Relaxed point defects in Ir2Si3Te3 (R-3)

Each is one defect in a periodic cell, named by the atoms that it adds and removes. Nearby atoms may have rearranged, and its site needn't be the most stable one. Unless it was free, the lattice is the bulk crystal's, which may come from another functional.

One interstitial Te atom (Ir16Si24Te25, charge +2), relaxed in r2SCAN+rVV10:
65
Lattice="-6.2213 -10.7756 0 -12.4426 0 0 0 -7.1838 -10.2626" pbc="T T T"
Te -11.617 -16.336 -10.259
Te -11.143 -12.593 -10.254
Te -4.071 -11.027 -10.255
Te -7.041 -8.745 -10.258
Te -15.51 -17.16 -9.171
Te -8.483 -15.633 -9.181
Te -13.319 -10.204 -9.18
Ir -9.315 -9.041 -8.857
Ir -3.189 -8.897 -8.857
Ir -12.457 -14.328 -8.773
Ir -6.157 -14.32 -8.829
Si -4.196 -13.047 -8.554
Si -9.219 -11.366 -8.561
Si -5.252 -7.83 -8.538
Si -17.584 -16.152 -7.772
Si -11.416 -8.941 -7.813
Si -2.062 -7.127 -7.812
Si -10.398 -14.355 -7.605
Si -13.463 -12.554 -7.592
Si -7.264 -5.33 -7.591
Si -7.205 -13.668 -6.824
Si -3.211 -10.13 -6.843
Si -8.249 -8.448 -6.846
Ir -12.442 -7.155 -6.643
Ir -9.272 -12.589 -6.547
Ir -15.558 -12.462 -6.549
Ir -6.292 -7.185 -6.528
Te -15.528 -15.105 -6.206
Te -11.574 -11.267 -6.227
Te -4.009 -5.84 -6.214
Te -5.382 -12.744 -5.096
Te -8.379 -10.465 -5.115
Te -4.895 -9.011 -5.075
Te -13.771 -8.879 -5.148
Te -10.295 -7.433 -5.144
Te -13.285 -5.153 -5.13
Te -9.422 -13.571 -4.107
Te -14.584 -12.128 -4.114
Te -7.101 -6.55 -4.1
Ir -12.375 -10.714 -3.744
Ir -3.135 -5.424 -3.721
Ir -9.407 -5.312 -3.73
Ir -6.233 -10.737 -3.512
Si -10.453 -9.417 -3.43
Si -15.439 -7.762 -3.414
Si -11.479 -4.244 -3.419
Si -5.231 -5.129 -2.867
Si -11.409 -12.535 -2.651
Si -8.289 -3.559 -2.666
Si -7.376 -8.787 -2.602
Si -16.412 -10.852 -2.492
Si -1.213 -1.861 -2.541
Si -13.374 -10.077 -1.72
Si -9.47 -6.509 -1.709
Si -14.502 -4.846 -1.693
Ir -6.212 -3.577 -1.515
Ir -15.415 -9.005 -1.424
Ir -9.38 -8.834 -1.435
Ir -12.532 -3.575 -1.419
Te -9.411 -11.521 -1.1
Te -10.14 -2.315 -1.098
Te -5.41 -7.975 -0.937
Te -6.163 -10.721 -0.783
Te -14.611 -6.867 -0.013
Te -7.531 -5.312 -0.017

One interstitial Te atom (Ir16Si24Te25, charge +4), relaxed in r2SCAN+rVV10:
65
Lattice="-6.2213 -10.7756 0 -12.4426 0 0 0 -7.1838 -10.2626" pbc="T T T"
Te -11.58 -16.348 -10.233
Te -14.591 -14.071 -10.221
Te -11.143 -12.62 -10.225
Te -7.56 -12.485 -10.198
Te -4.081 -11.05 -10.198
Te -7.08 -8.747 -10.202
Te -15.598 -17.163 -9.145
Te -8.488 -15.606 -9.062
Te -13.328 -10.219 -9.142
Ir -6.16 -14.306 -8.785
Ir -9.369 -9.033 -8.816
Ir -3.194 -8.913 -8.794
Ir -12.451 -14.351 -8.74
Si -4.197 -13.05 -8.477
Si -9.279 -11.37 -8.517
Si -5.264 -7.862 -8.492
Si -11.46 -8.942 -7.765
Si -17.631 -16.167 -7.736
Si -2.078 -7.151 -7.731
Si -13.478 -12.558 -7.562
Si -7.301 -5.337 -7.573
Si -10.466 -14.358 -7.51
Si -7.226 -13.686 -6.777
Si -3.213 -10.143 -6.789
Si -8.276 -8.415 -6.846
Ir -12.464 -7.162 -6.571
Ir -9.307 -12.618 -6.497
Ir -15.562 -12.469 -6.485
Ir -6.314 -7.177 -6.503
Te -11.606 -11.289 -6.18
Te -9.33 -4.338 -6.157
Te -4.026 -5.848 -6.149
Te -8.398 -10.479 -5.161
Te -5.397 -12.75 -5.075
Te -4.896 -8.999 -5.056
Te -13.772 -8.898 -5.088
Te -10.317 -7.429 -5.071
Te -13.299 -5.159 -5.07
Te -7.097 -6.473 -4.103
Te -9.423 -13.606 -4.048
Te -14.63 -12.107 -4.043
Ir -12.387 -10.745 -3.685
Ir -3.136 -5.448 -3.663
Ir -9.412 -5.317 -3.666
Ir -6.245 -10.744 -3.538
Si -10.469 -9.453 -3.385
Si -15.422 -7.777 -3.371
Si -11.493 -4.278 -3.357
Si -7.716 -8.811 -3.151
Si -11.485 -12.621 -2.666
Si -5.197 -5.274 -2.644
Si -8.335 -3.545 -2.578
Si -16.443 -10.817 -2.501
Si -1.153 -1.907 -2.519
Si -13.402 -10.093 -1.67
Si -14.493 -4.884 -1.65
Si -9.405 -6.518 -1.623
Ir -15.461 -9.012 -1.372
Ir -9.237 -8.927 -1.362
Ir -12.538 -3.613 -1.368
Ir -6.252 -3.584 -1.437
Te -6.739 -10.047 -1.044
Te -5.25 -7.639 -0.957
Te -10.259 -2.249 -1.034
Te -3.209 -0.858 -1.019

One interstitial Te atom (Ir16Si24Te25, charge -2), loosely relaxed in r2SCAN+rVV10:
65
Lattice="-6.2213 -10.7756 0 -12.4426 0 0 0 -7.1838 -10.2626" pbc="T T T"
Te -6.216 -17.869 -10.261
Te -14.594 -14.054 -10.257
Te -4.073 -11.05 -10.248
Te -7.049 -8.744 -10.246
Te -15.49 -17.128 -9.151
Te -8.506 -15.608 -9.156
Te -13.31 -10.265 -9.164
Ir -6.172 -14.292 -8.876
Ir -12.439 -14.33 -8.762
Ir -9.324 -9.031 -8.834
Ir -3.185 -8.926 -8.85
Si -4.187 -13.083 -8.527
Si -9.23 -11.358 -8.54
Si -5.238 -7.831 -8.533
Si -17.777 -16.367 -8.117
Si -1.982 -7.142 -7.902
Si -11.429 -8.976 -7.786
Si -10.396 -14.365 -7.567
Si -13.45 -12.543 -7.592
Si -7.255 -5.294 -7.536
Si -7.186 -13.673 -6.845
Si -3.22 -10.129 -6.821
Si -8.247 -8.433 -6.826
Ir -12.442 -7.185 -6.599
Ir -9.263 -12.588 -6.537
Ir -15.534 -12.461 -6.549
Ir -6.279 -7.171 -6.543
Te -15.499 -15.105 -6.19
Te -11.574 -11.293 -6.193
Te -4.009 -5.826 -6.192
Te -5.368 -12.765 -5.149
Te -8.365 -10.452 -5.128
Te -4.915 -9.013 -5.099
Te -13.774 -8.889 -5.116
Te -10.277 -7.42 -5.117
Te -13.265 -5.152 -5.141
Te -9.365 -13.569 -4.067
Te -14.635 -12.08 -4.067
Te -7.073 -6.572 -4.068
Ir -6.225 -10.784 -3.652
Ir -12.362 -10.712 -3.715
Ir -3.108 -5.431 -3.717
Ir -9.389 -5.295 -3.709
Si -10.391 -9.443 -3.416
Si -15.465 -7.768 -3.414
Si -11.462 -4.239 -3.426
Si -11.396 -12.569 -2.674
Si -5.232 -5.318 -2.73
Si -8.26 -3.525 -2.688
Si -1.061 -1.763 -2.449
Si -16.726 -10.773 -2.292
Si -7.123 -9.266 -2.074
Si -13.433 -10.081 -1.718
Si -9.398 -6.568 -1.736
Si -14.484 -4.856 -1.71
Ir -6.215 -3.555 -1.498
Ir -15.482 -8.983 -1.395
Ir -9.352 -8.892 -1.383
Ir -12.51 -3.615 -1.406
Te -5.342 -7.585 -1.128
Te -10.181 -2.293 -1.074
Te -3.156 -0.79 -1.083
Te -11.624 -9.164 -0.004
Te -11.101 -5.44 -0.006
Te -7.54 -5.275 -0.001

One interstitial Te atom (Ir16Si24Te25, charge +3, atomic moments summing to 0.7 μB), relaxed in r2SCAN+rVV10:
65
Lattice="-6.2213 -10.7756 0 -12.4426 0 0 0 -7.1838 -10.2626" pbc="T T T"
Te -11.573 -16.353 -10.232
Te -14.615 -14.07 -10.226
Te -11.14 -12.624 -10.235
Te -7.568 -12.47 -10.208
Te -4.093 -11.053 -10.209
Te -7.091 -8.733 -10.207
Te -15.615 -17.154 -9.161
Te -8.474 -15.613 -9.083
Te -13.338 -10.231 -9.145
Ir -6.171 -14.301 -8.817
Ir -9.376 -9.024 -8.816
Ir -3.208 -8.915 -8.799
Ir -12.457 -14.35 -8.749
Si -4.201 -13.064 -8.494
Si -9.263 -11.351 -8.513
Si -5.28 -7.858 -8.496
Si -17.643 -16.163 -7.761
Si -11.463 -8.944 -7.765
Si -2.086 -7.147 -7.734
Si -13.481 -12.563 -7.563
Si -7.309 -5.337 -7.582
Si -10.45 -14.349 -7.529
Si -7.216 -13.659 -6.8
Si -3.218 -10.145 -6.794
Si -8.293 -8.432 -6.813
Ir -12.465 -7.16 -6.58
Ir -9.295 -12.592 -6.505
Ir -15.568 -12.47 -6.493
Ir -6.324 -7.175 -6.507
Te -11.602 -11.277 -6.185
Te -4.03 -5.842 -6.167
Te -9.344 -4.338 -6.166
Te -5.406 -12.739 -5.065
Te -8.402 -10.472 -5.095
Te -4.921 -9.009 -5.069
Te -13.781 -8.89 -5.098
Te -10.303 -7.442 -5.072
Te -13.296 -5.146 -5.093
Te -9.454 -13.602 -4.08
Te -7.081 -6.426 -4.116
Te -14.645 -12.089 -4.049
Ir -12.388 -10.725 -3.694
Ir -3.133 -5.431 -3.688
Ir -9.415 -5.318 -3.675
Ir -6.253 -10.721 -3.503
Si -10.39 -9.49 -3.394
Si -15.435 -7.758 -3.387
Si -11.497 -4.279 -3.371
Si -11.523 -12.623 -2.709
Si -7.267 -8.615 -2.708
Si -5.192 -5.3 -2.617
Si -8.33 -3.539 -2.598
Si -16.466 -10.795 -2.495
Si -1.183 -1.927 -2.531
Si -13.408 -10.065 -1.68
Si -14.505 -4.891 -1.667
Si -9.409 -6.546 -1.642
Ir -6.26 -3.561 -1.451
Ir -15.478 -8.99 -1.39
Ir -9.199 -8.942 -1.361
Ir -12.548 -3.627 -1.381
Te -5.327 -7.609 -1.068
Te -10.261 -2.25 -1.035
Te -3.281 -0.883 -1.038
Te -6.778 -10.458 -0.893

One interstitial Te atom (Ir16Si24Te25, charge +1, atomic moments summing to 0.7 μB), relaxed in r2SCAN+rVV10:
65
Lattice="-6.2213 -10.7756 0 -12.4426 0 0 0 -7.1838 -10.2626" pbc="T T T"
Te -11.134 -12.602 -10.255
Te -4.067 -11.032 -10.258
Te -7.049 -8.74 -10.256
Te -15.545 -17.154 -9.19
Te -8.464 -15.633 -9.196
Te -13.32 -10.217 -9.184
Ir -6.154 -14.301 -8.856
Ir -9.327 -9.035 -8.857
Ir -3.189 -8.901 -8.858
Ir -12.451 -14.334 -8.773
Si -4.195 -13.039 -8.549
Si -9.232 -11.359 -8.549
Si -5.255 -7.832 -8.543
Si -17.61 -16.152 -7.811
Si -11.426 -8.94 -7.82
Si -2.071 -7.123 -7.814
Si -10.387 -14.363 -7.607
Si -13.459 -12.552 -7.593
Si -7.271 -5.332 -7.593
Si -7.202 -13.666 -6.841
Si -3.213 -10.132 -6.844
Si -8.26 -8.445 -6.84
Ir -12.448 -7.152 -6.654
Ir -9.272 -12.592 -6.542
Ir -15.554 -12.463 -6.548
Ir -6.297 -7.187 -6.535
Te -15.538 -15.112 -6.216
Te -11.574 -11.268 -6.225
Te -4.013 -5.837 -6.208
Te -13.768 -8.884 -5.154
Te -5.385 -12.747 -5.101
Te -8.384 -10.467 -5.106
Te -4.904 -9.017 -5.085
Te -10.299 -7.435 -5.145
Te -13.28 -5.148 -5.139
Te -9.432 -13.589 -4.1
Te -14.593 -12.126 -4.106
Te -7.086 -6.558 -4.093
Ir -12.377 -10.717 -3.739
Ir -3.117 -5.434 -3.726
Ir -9.4 -5.315 -3.736
Ir -6.23 -10.743 -3.523
Si -10.444 -9.426 -3.428
Si -15.427 -7.762 -3.424
Si -11.474 -4.254 -3.426
Si -11.426 -12.566 -2.666
Si -5.204 -5.321 -2.688
Si -8.265 -3.564 -2.675
Si -16.45 -10.844 -2.463
Si -7.303 -8.796 -2.499
Si -1.195 -1.858 -2.512
Si -13.398 -10.071 -1.724
Si -9.462 -6.518 -1.717
Si -14.492 -4.867 -1.707
Ir -6.218 -3.572 -1.494
Ir -15.447 -8.991 -1.425
Ir -9.378 -8.836 -1.429
Ir -12.527 -3.609 -1.424
Te -9.413 -11.528 -1.1
Te -5.347 -7.63 -1.09
Te -10.143 -2.323 -1.103
Te -6.189 -10.729 -0.794
Te -11.62 -9.159 -0.001
Te -14.605 -6.87 -0.002
Te -7.553 -5.287 -0.001

Ir in place of one Si atom (Ir17Si23Te24, charge +3), loosely relaxed in r2SCAN+rVV10:
64
Lattice="-6.2213 -10.7756 0 -12.4426 0 0 0 -7.1838 -10.2626" pbc="T T T"
Te -7.535 -12.539 -10.249
Te -4.071 -11.046 -10.248
Te -15.576 -17.187 -9.206
Te -13.296 -10.244 -9.191
Te -8.425 -15.77 -9.093
Ir -9.334 -9.06 -8.867
Ir -3.186 -8.947 -8.878
Ir -12.442 -14.361 -8.793
Ir -6.123 -14.355 -8.839
Si -4.162 -13.095 -8.559
Si -9.236 -11.396 -8.574
Si -5.273 -7.82 -8.59
Si -17.526 -16.15 -7.761
Si -11.389 -9.012 -7.774
Si -10.379 -14.355 -7.633
Si -13.457 -12.55 -7.627
Ir -2.301 -7.034 -7.562
Si -7.284 -5.368 -7.629
Si -7.188 -13.682 -6.851
Si -3.24 -10.178 -6.855
Si -8.256 -8.481 -6.861
Ir -12.378 -7.158 -6.622
Ir -6.301 -7.206 -6.56
Ir -9.268 -12.61 -6.549
Ir -15.529 -12.498 -6.548
Te -11.565 -11.296 -6.214
Te -4.089 -5.783 -6.173
Te -9.278 -4.364 -6.196
Te -4.916 -9.048 -5.15
Te -13.81 -8.908 -5.19
Te -5.366 -12.78 -5.146
Te -8.367 -10.486 -5.149
Te -10.258 -7.462 -5.148
Te -13.277 -5.141 -5.135
Te -9.363 -13.589 -4.068
Te -14.649 -12.095 -4.064
Te -7.098 -6.687 -4.045
Ir -6.22 -10.782 -3.656
Ir -12.359 -10.744 -3.727
Ir -3.129 -5.472 -3.724
Ir -9.386 -5.343 -3.717
Si -10.369 -9.503 -3.438
Si -15.494 -7.812 -3.441
Si -11.442 -4.229 -3.428
Si -11.39 -12.598 -2.661
Si -5.217 -5.416 -2.644
Si -8.301 -3.561 -2.643
Si -16.598 -10.808 -2.493
Si -7.23 -9.002 -2.47
Si -1.05 -1.777 -2.486
Si -13.425 -10.14 -1.695
Si -9.4 -6.584 -1.695
Si -14.489 -4.875 -1.713
Ir -6.225 -3.601 -1.49
Ir -15.495 -9.035 -1.423
Ir -9.32 -8.928 -1.41
Ir -12.518 -3.622 -1.419
Te -5.358 -7.73 -1.072
Te -10.238 -2.264 -1.079
Te -3.086 -0.798 -1.102
Te -11.606 -9.203 -0.009
Te -14.615 -6.901 -0.014
Te -11.108 -5.442 -0.012
Te -7.07 -1.595 -0.011

Ir in place of one Si atom (Ir17Si23Te24, charge -1), loosely relaxed in r2SCAN+rVV10:
64
Lattice="-6.2213 -10.7756 0 -12.4426 0 0 0 -7.1838 -10.2626" pbc="T T T"
Te -11.075 -12.622 -10.257
Te -4.164 -11.079 -10.251
Te -7.066 -8.745 -10.256
Te -7.548 -12.507 -10.247
Te -15.577 -17.15 -9.214
Te -8.43 -15.707 -9.203
Te -13.341 -10.305 -9.22
Ir -3.181 -8.939 -8.865
Ir -12.428 -14.351 -8.784
Ir -6.151 -14.361 -8.847
Ir -9.336 -9.047 -8.839
Si -4.18 -13.104 -8.564
Si -5.24 -7.832 -8.569
Si -9.246 -11.388 -8.542
Si -17.619 -16.203 -7.8
Si -11.444 -8.99 -7.819
Si -2.075 -7.167 -7.797
Si -10.385 -14.396 -7.597
Si -13.455 -12.587 -7.611
Si -7.253 -5.337 -7.618
Si -3.208 -10.18 -6.863
Si -7.205 -13.734 -6.829
Si -8.272 -8.459 -6.829
Ir -15.543 -12.509 -6.557
Ir -12.448 -7.2 -6.639
Ir -6.3 -7.199 -6.564
Ir -9.268 -12.636 -6.532
Te -11.58 -11.329 -6.217
Te -4.016 -5.869 -6.218
Te -9.296 -4.376 -6.209
Te -5.383 -12.795 -5.153
Te -4.913 -9.056 -5.175
Te -8.377 -10.51 -5.137
Te -13.772 -8.927 -5.147
Te -10.289 -7.474 -5.131
Te -13.289 -5.207 -5.099
Te -14.652 -12.096 -4.087
Te -7.085 -6.657 -4.061
Te -3.141 -2.872 -3.997
Ir -3.229 -5.509 -3.767
Ir -12.366 -10.755 -3.727
Ir -9.386 -5.351 -3.728
Ir -6.206 -10.772 -3.65
Si -15.496 -7.798 -3.459
Si -10.39 -9.505 -3.434
Si -11.443 -4.266 -3.426
Si -11.409 -12.61 -2.667
Si -8.299 -3.567 -2.674
Si -5.221 -5.389 -2.622
Si -16.573 -10.788 -2.495
Si -7.225 -8.98 -2.483
Si -0.961 -1.755 -2.419
Si -13.423 -10.095 -1.731
Si -9.408 -6.577 -1.714
Ir -15.494 -9.008 -1.454
Ir -2.183 -4.637 -1.456
Ir -6.272 -3.581 -1.486
Ir -9.313 -8.911 -1.426
Ir -12.342 -3.554 -1.407
Te -5.358 -7.721 -1.077
Te -10.171 -2.211 -1.078
Te -3.062 -0.781 -1.077
Te -14.584 -6.766 -0.109
Te -11.606 -9.174 -0.031

Ir in place of one Si atom (Ir17Si23Te24, charge -3, atomic moments summing to 1.5 μB), loosely relaxed in r2SCAN+rVV10:
64
Lattice="-6.2213 -10.7756 0 -12.4426 0 0 0 -7.1838 -10.2626" pbc="T T T"
Te -7.544 -12.518 -10.254
Te -6.996 -8.74 -10.242
Te -15.566 -17.187 -9.212
Te -13.301 -10.228 -9.187
Te -8.452 -15.76 -9.11
Ir -3.248 -9.145 -8.952
Ir -6.141 -14.355 -8.852
Ir -9.326 -9.05 -8.866
Ir -12.441 -14.358 -8.789
Si -4.166 -13.127 -8.574
Si -9.221 -11.372 -8.559
Si -4.841 -7.586 -8.346
Si -17.641 -16.234 -7.826
Si -11.423 -8.914 -7.827
Si -10.376 -14.358 -7.638
Si -13.445 -12.56 -7.623
Ir -2.478 -7.036 -7.596
Si -7.258 -5.349 -7.597
Si -7.201 -13.715 -6.852
Si -3.259 -10.209 -6.917
Si -8.236 -8.466 -6.859
Ir -9.264 -12.607 -6.56
Ir -15.538 -12.518 -6.562
Ir -12.323 -7.172 -6.571
Ir -6.316 -7.167 -6.496
Te -11.578 -11.302 -6.219
Te -9.28 -4.374 -6.198
Te -4.148 -5.705 -6.108
Te -5.381 -12.791 -5.154
Te -8.37 -10.491 -5.152
Te -4.902 -9.038 -5.16
Te -13.801 -8.875 -5.244
Te -13.297 -5.196 -5.163
Te -10.251 -7.482 -5.095
Te -9.355 -13.589 -4.062
Te -14.647 -12.089 -4.083
Te -7.115 -6.675 -4.017
Ir -12.366 -10.755 -3.734
Ir -3.125 -5.458 -3.698
Ir -9.397 -5.341 -3.697
Ir -6.212 -10.778 -3.647
Si -15.445 -7.8 -3.453
Si -10.412 -9.495 -3.412
Si -11.486 -4.271 -3.442
Si -11.399 -12.595 -2.663
Si -5.22 -5.398 -2.661
Si -8.303 -3.553 -2.657
Si -16.588 -10.808 -2.496
Si -7.241 -9.006 -2.457
Si -1.054 -1.77 -2.473
Si -13.418 -10.156 -1.712
Si -9.423 -6.596 -1.696
Si -14.486 -4.879 -1.701
Ir -6.246 -3.607 -1.519
Ir -15.485 -9.037 -1.443
Ir -9.328 -8.922 -1.417
Ir -12.513 -3.617 -1.422
Te -5.359 -7.747 -1.074
Te -10.226 -2.263 -1.074
Te -3.09 -0.804 -1.074
Te -11.595 -9.185 -0.029
Te -14.589 -6.921 -0.03
Te -11.121 -5.447 -0.015
Te -4.075 -3.961 -0.048

Ir in place of one Si atom (Ir17Si23Te24, charge -2, atomic moments summing to 0.7 μB), loosely relaxed in r2SCAN+rVV10:
64
Lattice="-6.2213 -10.7756 0 -12.4426 0 0 0 -7.1838 -10.2626" pbc="T T T"
Te -7.535 -12.531 -10.244
Te -15.549 -17.186 -9.221
Te -13.321 -10.199 -9.178
Te -8.401 -15.814 -9.103
Ir -6.122 -14.345 -8.852
Ir -9.329 -9.066 -8.869
Ir -3.286 -8.985 -8.86
Ir -12.441 -14.358 -8.787
Si -4.167 -13.09 -8.575
Si -9.231 -11.39 -8.561
Si -5.239 -7.803 -8.523
Si -17.568 -16.2 -7.812
Si -11.401 -8.947 -7.824
Si -10.363 -14.401 -7.642
Si -13.453 -12.556 -7.624
Si -7.27 -5.341 -7.595
Ir -2.197 -6.999 -7.439
Si -7.194 -13.712 -6.856
Si -3.267 -10.179 -6.887
Si -8.279 -8.488 -6.837
Ir -9.27 -12.628 -6.563
Ir -15.541 -12.497 -6.563
Ir -12.225 -7.172 -6.58
Ir -6.349 -7.197 -6.529
Te -11.578 -11.313 -6.222
Te -4.113 -5.846 -6.213
Te -9.272 -4.353 -6.187
Te -13.803 -8.853 -5.261
Te -8.378 -10.513 -5.152
Te -13.3 -5.192 -5.195
Te -5.381 -12.789 -5.146
Te -4.923 -9.047 -5.147
Te -10.215 -7.485 -5.065
Te -9.371 -13.607 -4.076
Te -14.649 -12.08 -4.079
Te -7.097 -6.657 -4.031
Ir -12.363 -10.757 -3.733
Ir -3.143 -5.473 -3.735
Ir -9.383 -5.333 -3.692
Ir -6.223 -10.78 -3.64
Si -15.458 -7.804 -3.46
Si -10.405 -9.503 -3.404
Si -11.476 -4.266 -3.434
Si -11.392 -12.594 -2.664
Si -5.215 -5.395 -2.657
Si -8.29 -3.549 -2.654
Si -16.595 -10.802 -2.494
Si -7.243 -8.999 -2.458
Si -1.068 -1.77 -2.472
Si -13.406 -10.099 -1.739
Si -9.415 -6.59 -1.688
Si -14.503 -4.87 -1.725
Ir -6.228 -3.599 -1.493
Ir -15.482 -9.029 -1.445
Ir -9.325 -8.919 -1.408
Ir -12.529 -3.614 -1.421
Te -5.357 -7.742 -1.077
Te -10.244 -2.261 -1.078
Te -3.086 -0.775 -1.061
Te -11.598 -9.187 -0.01
Te -14.592 -6.9 -0.041
Te -11.123 -5.443 -0.009
Te -4.054 -3.88 -0.015
Te -7.051 -1.569 -0.005

Ir in place of one Si atom (Ir17Si23Te24, charge -4, atomic moments summing to 0.8 μB), loosely relaxed in r2SCAN+rVV10:
64
Lattice="-6.2213 -10.7756 0 -12.4426 0 0 0 -7.1838 -10.2626" pbc="T T T"
Te -6.995 -8.742 -10.251
Te -7.539 -12.508 -10.244
Te -15.566 -17.191 -9.222
Te -13.299 -10.228 -9.188
Te -8.435 -15.786 -9.092
Ir -6.135 -14.34 -8.853
Ir -3.245 -9.165 -8.937
Ir -9.33 -9.056 -8.87
Ir -12.436 -14.361 -8.793
Si -4.158 -13.117 -8.576
Si -9.222 -11.372 -8.558
Si -4.798 -7.585 -8.294
Si -17.641 -16.23 -7.836
Si -11.423 -8.92 -7.832
Si -10.367 -14.36 -7.648
Si -13.443 -12.563 -7.627
Si -7.264 -5.352 -7.608
Ir -2.52 -7.031 -7.512
Si -7.203 -13.713 -6.859
Si -3.256 -10.203 -6.905
Si -8.244 -8.47 -6.862
Ir -9.266 -12.607 -6.562
Ir -15.53 -12.517 -6.561
Ir -12.304 -7.175 -6.586
Ir -6.335 -7.164 -6.491
Te -11.582 -11.298 -6.214
Te -9.277 -4.372 -6.198
Te -4.182 -5.686 -6.089
Te -13.864 -8.847 -5.324
Te -5.383 -12.794 -5.155
Te -4.91 -9.034 -5.166
Te -13.306 -5.204 -5.191
Te -8.376 -10.492 -5.149
Te -10.254 -7.486 -5.092
Te -9.347 -13.594 -4.058
Te -14.643 -12.078 -4.084
Te -7.124 -6.677 -4.009
Ir -12.356 -10.759 -3.734
Ir -3.121 -5.469 -3.7
Ir -9.401 -5.338 -3.694
Ir -6.213 -10.779 -3.647
Si -15.448 -7.814 -3.468
Si -10.425 -9.491 -3.396
Si -11.494 -4.273 -3.449
Si -11.397 -12.592 -2.661
Si -5.216 -5.403 -2.655
Si -8.302 -3.548 -2.662
Si -16.586 -10.808 -2.504
Si -7.24 -9.007 -2.455
Si -1.056 -1.768 -2.469
Si -13.405 -10.147 -1.728
Si -9.414 -6.591 -1.683
Si -14.485 -4.888 -1.705
Ir -6.247 -3.613 -1.524
Ir -15.479 -9.042 -1.449
Ir -9.323 -8.916 -1.417
Ir -12.516 -3.619 -1.425
Te -5.359 -7.749 -1.073
Te -10.227 -2.265 -1.08
Te -3.067 -0.794 -1.057
Te -4.062 -3.952 -0.064
Te -11.587 -9.196 -0.027
Te -14.584 -6.924 -0.039
Te -11.118 -5.442 -0.012

Ir in place of one Te atom (Ir17Si24Te23, charge +3), relaxed in r2SCAN+rVV10:
64
Lattice="-6.2213 -10.7756 0 -12.4426 0 0 0 -7.1838 -10.2626" pbc="T T T"
Te -11.559 -16.394 -10.26
Te -7.543 -12.5 -10.251
Te -4.046 -11.109 -10.256
Ir -14.799 -13.843 -10.133
Te -15.576 -17.16 -9.184
Te -8.429 -15.693 -9.204
Te -13.297 -10.219 -9.219
Ir -12.622 -14.394 -8.97
Ir -9.348 -9.058 -8.851
Ir -3.148 -8.937 -8.852
Ir -6.147 -14.337 -8.839
Si -4.132 -13.113 -8.562
Si -9.264 -11.392 -8.553
Si -5.214 -7.84 -8.544
Si -17.61 -16.181 -7.788
Si -13.573 -12.519 -7.77
Si -11.429 -9.002 -7.784
Si -2.052 -7.157 -7.793
Si -10.417 -14.4 -7.694
Si -7.346 -5.39 -7.644
Si -7.223 -13.731 -6.834
Si -3.174 -10.138 -6.819
Si -8.282 -8.452 -6.842
Ir -9.315 -12.654 -6.553
Ir -12.433 -7.189 -6.626
Ir -15.543 -12.48 -6.525
Ir -6.293 -7.189 -6.544
Te -11.611 -11.345 -6.249
Te -4.01 -5.854 -6.226
Te -9.302 -4.36 -6.19
Te -5.383 -12.783 -5.121
Te -8.381 -10.524 -5.136
Te -4.895 -9.026 -5.123
Te -13.749 -8.919 -5.135
Te -10.262 -7.46 -5.136
Te -13.284 -5.175 -5.144
Te -9.339 -13.605 -4.058
Te -14.667 -12.071 -4.038
Te -7.07 -6.646 -4.043
Ir -12.353 -10.763 -3.735
Ir -3.103 -5.487 -3.718
Ir -9.375 -5.322 -3.724
Ir -6.205 -10.761 -3.631
Si -10.357 -9.514 -3.439
Si -15.44 -7.803 -3.417
Si -11.457 -4.239 -3.437
Si -11.36 -12.604 -2.676
Si -5.187 -5.401 -2.654
Si -8.31 -3.539 -2.626
Si -7.204 -8.968 -2.471
Si -1.038 -1.78 -2.473
Si -16.576 -10.738 -2.438
Si -13.432 -10.146 -1.746
Si -9.39 -6.574 -1.718
Si -14.457 -5.053 -1.615
Ir -6.209 -3.594 -1.498
Ir -15.416 -8.957 -1.361
Ir -9.289 -8.905 -1.414
Ir -12.519 -3.641 -1.423
Te -10.253 -2.248 -1.067
Te -3.061 -0.785 -1.076
Te -5.273 -7.646 -1.04
Te -11.135 -5.489 -0.064
Te -7.052 -1.576 -0.003

Ir in place of one Te atom (Ir17Si24Te23, charge -1), loosely relaxed in r2SCAN+rVV10:
64
Lattice="-6.2213 -10.7756 0 -12.4426 0 0 0 -7.1838 -10.2626" pbc="T T T"
Te -7.537 -12.497 -10.251
Te -7.065 -8.759 -10.254
Ir -14.781 -14.014 -10.16
Te -4.078 -11.054 -10.24
Te -15.563 -17.131 -9.196
Te -8.422 -15.694 -9.207
Te -13.316 -10.224 -9.203
Ir -12.475 -14.355 -8.826
Ir -6.137 -14.342 -8.848
Ir -9.349 -9.045 -8.847
Ir -3.171 -8.911 -8.848
Si -16.499 -13.154 -8.675
Si -9.263 -11.383 -8.562
Si -5.24 -7.823 -8.558
Si -17.609 -16.181 -7.789
Si -11.434 -8.985 -7.789
Si -2.05 -7.147 -7.796
Si -13.547 -12.576 -7.749
Si -13.498 -16.104 -7.626
Si -10.411 -14.379 -7.638
Si -7.202 -13.698 -6.85
Si -3.226 -10.166 -6.855
Si -8.266 -8.445 -6.845
Ir -9.282 -12.628 -6.553
Ir -15.546 -12.492 -6.572
Ir -12.436 -7.18 -6.624
Ir -6.297 -7.181 -6.555
Te -11.603 -11.333 -6.241
Te -4.001 -5.85 -6.2
Te -9.296 -4.351 -6.194
Te -5.385 -12.783 -5.148
Te -8.38 -10.499 -5.149
Te -4.908 -9.037 -5.147
Te -13.761 -8.915 -5.137
Te -10.278 -7.456 -5.122
Te -13.282 -5.182 -5.107
Te -14.646 -12.094 -4.085
Te -7.071 -6.629 -4.05
Te -3.127 -2.842 -4.049
Ir -12.36 -10.752 -3.736
Ir -3.113 -5.487 -3.694
Ir -9.386 -5.33 -3.713
Ir -6.215 -10.774 -3.64
Si -10.387 -9.494 -3.436
Si -15.423 -7.792 -3.399
Si -11.473 -4.275 -3.408
Si -11.387 -12.6 -2.677
Si -5.19 -5.365 -2.652
Si -8.286 -3.552 -2.66
Si -16.582 -10.785 -2.481
Si -7.209 -8.977 -2.469
Si -1.046 -1.803 -2.474
Si -13.406 -10.107 -1.723
Si -9.399 -6.561 -1.705
Si -14.513 -5.11 -1.512
Ir -6.228 -3.579 -1.495
Ir -15.472 -9.021 -1.424
Ir -9.301 -8.898 -1.424
Ir -12.515 -3.649 -1.398
Te -5.28 -7.66 -1.066
Te -10.251 -2.259 -1.075
Te -3.071 -0.771 -1.077
Te -11.608 -9.191 -0.05
Te -11.123 -5.46 -0.021
